Relaxed structures: Fm-3m GeTe(111) on C2/m As2Te3(001)

4 cells of GeTe(111) on 2 of As2Te3(001), with [10-1] along [010]; the film is strained by +0.6% and −4.3% in the plane and +1.9% along its normal. The learned potential PET-MAD placed the film on the substrate, for up to three pairs of terminations. DFT then relaxed up to 6 Å on each side of the interface, with the rest of the substrate held and the rest of the film rigid, and the same atoms of each slab alone.

The interface (24 As, 28 Ge and 64 Te atoms), relaxed in r2SCAN+rVV10:
116
Lattice="4.0217 0 0 0 14.6534 0 0 0 67.2" pbc="T T F"
As 2.025 6.978 6.723
As 0.015 14.304 6.723
Te 0.003 2.103 7.57
Te 2.014 9.429 7.57
Te 0.014 5.908 8.16
Te 2.025 13.234 8.16
As 2.007 1.299 9.539
As 4.018 8.626 9.539
Te 2.012 3.805 10.636
Te 0.001 11.132 10.636
Te 4.02 0.297 11.292
Te 2.009 7.623 11.292
As 0 2.824 12.388
As 2.011 10.151 12.388
Te 0 5.442 13.848
Te 2.011 12.769 13.848
Te 2.011 1.92 14.32
Te 0 9.246 14.32
As 2.011 4.353 15.346
As 0 11.679 15.346
As 0 0.545 16.6
As 2.011 7.871 16.6
Te 0 2.978 17.626
Te 2.011 10.305 17.626
Te 0 6.782 18.098
Te 2.011 14.108 18.098
As 2.011 2.074 19.557
As 0 9.4 19.557
Te 2.011 4.606 20.643
Te 0 11.932 20.643
Te 0 1.101 21.293
Te 2.011 8.428 21.293
As 0 3.634 22.378
As 2.011 10.96 22.378
Te 0 6.252 23.838
Te 2.011 13.579 23.838
Te 2.011 2.729 24.309
Te 0 10.056 24.309
As 2.011 5.162 25.336
As 0 12.489 25.336
As 0 1.354 26.59
As 2.011 8.681 26.59
Te 0 3.788 27.616
Te 2.011 11.114 27.616
Te 2.011 0.265 28.087
Te 0 7.591 28.087
As 2.011 2.883 29.547
As 0 10.21 29.547
Te 2.341 5.363 30.741
Te 3.719 12.682 30.753
Te 0.07 1.881 31.303
Te 1.939 9.206 31.303
As 0.235 4.294 32.431
As 1.772 11.615 32.449
Te 3.5 10.567 34.438
Te 2.625 3.242 34.466
Te 0.976 6.858 34.486
Te 1.147 14.191 34.47
As 2.796 5.468 35.938
As 3.359 12.793 35.914
Ge 0.927 1.7 36.255
Ge 1.168 9.021 36.255
Te 2.958 0.695 37.992
Te 0.993 4.372 37.963
Te 3.173 8.026 37.991
Te 1.126 11.699 37.958
Ge 2.978 3 39.621
Ge 3.165 10.337 39.614
Ge 1.075 6.584 39.701
Ge 1.031 13.909 39.697
Te 1.046 1.909 41.467
Te 3.094 5.557 41.472
Te 1.071 9.237 41.466
Te 3.041 12.886 41.472
Ge 3.068 0.577 43.162
Ge 1.057 4.241 43.162
Ge 3.068 7.904 43.162
Ge 1.057 11.567 43.162
Te 3.068 3.02 44.911
Te 1.057 6.683 44.911
Te 3.068 10.346 44.911
Te 1.057 14.01 44.911
Ge 1.057 1.798 46.659
Ge 3.068 5.462 46.659
Ge 1.057 9.125 46.659
Ge 3.068 12.789 46.659
Te 3.068 0.577 48.408
Te 1.057 4.241 48.408
Te 3.068 7.904 48.408
Te 1.057 11.567 48.408
Ge 3.068 3.02 50.156
Ge 1.057 6.683 50.156
Ge 3.068 10.346 50.156
Ge 1.057 14.01 50.156
Te 1.057 1.798 51.904
Te 3.068 5.462 51.904
Te 1.057 9.125 51.904
Te 3.068 12.789 51.904
Ge 3.068 0.577 53.653
Ge 1.057 4.241 53.653
Ge 3.068 7.904 53.653
Ge 1.057 11.567 53.653
Te 1.06 6.676 55.351
Te 1.06 14.002 55.351
Te 3.069 2.956 55.469
Te 3.069 10.283 55.469
Ge 1.058 1.637 56.958
Ge 1.058 8.963 56.958
Ge 3.07 5.33 57.448
Ge 3.07 12.657 57.448
Te 1.059 4.156 58.993
Te 1.059 11.482 58.993
Te 3.072 0.454 59.08
Te 3.072 7.781 59.08
Ge 1.062 6.5 60.466
Ge 1.062 13.827 60.466

The strained slab of Fm-3m GeTe(111) alone (28 Ge and 28 Te atoms), relaxed in r2SCAN+rVV10:
56
Lattice="4.0217 0 0 0 14.6534 0 0 0 38.4" pbc="T T F"
Ge 1.062 2.039 7.284
Ge 1.062 9.367 7.284
Te 3.072 0.727 8.628
Te 3.073 8.055 8.629
Te 1.062 4.417 8.663
Te 1.062 11.745 8.663
Ge 3.073 3.202 10.21
Ge 3.073 10.53 10.21
Ge 1.061 6.822 10.707
Ge 1.061 14.149 10.707
Te 1.061 1.858 12.248
Te 3.072 5.517 12.194
Te 1.061 9.184 12.248
Te 3.072 12.844 12.194
Ge 3.071 0.588 13.952
Ge 1.061 4.251 13.952
Ge 3.071 7.915 13.952
Ge 1.061 11.578 13.952
Te 3.071 3.03 15.7
Te 1.061 6.694 15.7
Te 3.071 10.357 15.7
Te 1.061 14.02 15.7
Ge 1.061 1.809 17.448
Ge 3.071 5.473 17.448
Ge 1.061 9.136 17.448
Ge 3.071 12.799 17.448
Te 3.071 0.588 19.197
Te 1.061 4.251 19.197
Te 3.071 7.915 19.197
Te 1.061 11.578 19.197
Ge 3.071 3.03 20.945
Ge 1.061 6.694 20.945
Ge 3.071 10.357 20.945
Ge 1.061 14.02 20.945
Te 1.061 1.809 22.694
Te 3.071 5.473 22.694
Te 1.061 9.136 22.694
Te 3.071 12.799 22.694
Ge 3.071 0.588 24.442
Ge 1.061 4.251 24.442
Ge 3.071 7.915 24.442
Ge 1.061 11.578 24.442
Te 1.063 6.686 26.14
Te 1.063 14.013 26.14
Te 3.072 2.967 26.258
Te 3.072 10.294 26.258
Ge 1.061 1.647 27.748
Ge 1.061 8.974 27.748
Ge 3.073 5.341 28.237
Ge 3.073 12.667 28.237
Te 1.063 4.166 29.782
Te 1.063 11.493 29.782
Te 3.076 0.465 29.869
Te 3.076 7.792 29.869
Ge 1.065 6.511 31.255
Ge 1.065 13.838 31.255
